Relaxed structures from a DFT study of an adlayer of CN on Pt(111)

They can include metastable forms and reference structures, such as a clean host or a free molecule. Learned potentials proposed many of the starting structures, and made any amorphous part.

A slab (C19N19Pt76), relaxed in rev-vdW-DF2 with the first 38 atoms held:
114
Lattice="12.1874 0 0 -6.0937 10.5546 0 0 0 22.5" pbc="T T F"
Pt 0 0 6
Pt 4.811 0.555 6
Pt 9.622 1.111 6
Pt 2.245 1.667 6
Pt 7.056 2.222 6
Pt -0.321 2.777 6
Pt 4.49 3.333 6
Pt 9.301 3.889 6
Pt 1.924 4.444 6
Pt 6.735 5 6
Pt -0.641 5.555 6
Pt 4.169 6.111 6
Pt -3.207 6.666 6
Pt 1.604 7.222 6
Pt 6.414 7.777 6
Pt -0.962 8.333 6
Pt 3.849 8.888 6
Pt -3.528 9.444 6
Pt 1.283 9.999 6
Pt 3.207 0.37 8.283
Pt 8.018 0.926 8.283
Pt 0.641 1.481 8.283
Pt 5.452 2.037 8.283
Pt 10.263 2.592 8.283
Pt 2.886 3.148 8.283
Pt 7.697 3.703 8.283
Pt 0.321 4.259 8.283
Pt 5.132 4.814 8.283
Pt -2.245 5.37 8.283
Pt 2.566 5.925 8.283
Pt 7.377 6.481 8.283
Pt 0 7.036 8.283
Pt 4.811 7.592 8.283
Pt -2.566 8.147 8.283
Pt 2.245 8.703 8.283
Pt -5.132 9.258 8.283
Pt -0.321 9.814 8.283
Pt 4.49 10.369 8.283
Pt 3.514 4.593 10.489
Pt 1.6 0.187 10.584
Pt 6.43 0.748 10.574
Pt 11.231 1.299 10.584
Pt 3.851 1.843 10.574
Pt 8.667 2.419 10.573
Pt 1.275 2.96 10.575
Pt 6.099 3.523 10.566
Pt -1.283 4.083 10.577
Pt 8.345 5.207 10.569
Pt 0.966 5.745 10.566
Pt 5.794 6.34 10.571
Pt -1.599 6.865 10.574
Pt 3.224 7.453 10.572
Pt -4.177 7.985 10.62
Pt 0.656 8.535 10.567
Pt 5.457 9.081 10.639
Pt -1.915 9.635 10.573
Pt 2.913 10.196 10.622
Pt 4.056 5.852 12.645
Pt 6.74 5.032 12.842
Pt 1.615 7.241 12.844
Pt 0.015 0.036 12.945
Pt 4.839 0.553 12.917
Pt 9.609 1.185 12.919
Pt 2.244 1.671 12.922
Pt 7.067 2.254 12.91
Pt -0.347 2.784 12.925
Pt 4.497 3.251 12.92
Pt 9.296 3.943 12.918
Pt 1.854 4.39 12.924
Pt -0.633 5.569 12.907
Pt -3.172 6.696 12.922
Pt -0.934 8.339 12.912
Pt -3.467 9.486 12.92
Pt 1.281 10.036 12.924
Pt 6.524 7.843 13.125
Pt 3.82 9.014 13.123
C 4.694 7.333 13.91
N 4.318 6.459 14.707
C 4.838 0.601 14.837
C 9.586 1.258 14.837
C 2.272 1.717 14.841
C 7.008 2.317 14.829
C -0.31 2.838 14.845
C 4.482 3.435 14.83
C 9.266 3.976 14.838
C 2.006 4.507 14.833
C 6.647 5.127 14.76
C -0.562 5.57 14.826
C -3.131 6.689 14.842
C 1.753 7.232 14.762
C -0.872 8.325 14.832
C -3.42 9.509 14.839
C 1.266 10.058 14.844
C 0.031 0.098 14.861
C 6.641 7.923 15.077
C 3.794 9.161 15.075
N 6.583 5.22 15.933
N 1.87 7.244 15.934
N 0.037 0.138 16.039
N 4.834 0.64 16.015
N 9.559 1.313 16.014
N 2.298 1.762 16.018
N 6.948 2.368 16.004
N -0.277 2.882 16.021
N 4.46 3.565 16.004
N 9.24 4.006 16.016
N 2.12 4.581 16.006
N -0.496 5.561 16.004
N -3.102 6.688 16.02
N -0.82 8.31 16.009
N -3.382 9.523 16.017
N 1.262 10.081 16.022
N 6.517 7.944 16.246
N 3.892 9.089 16.244
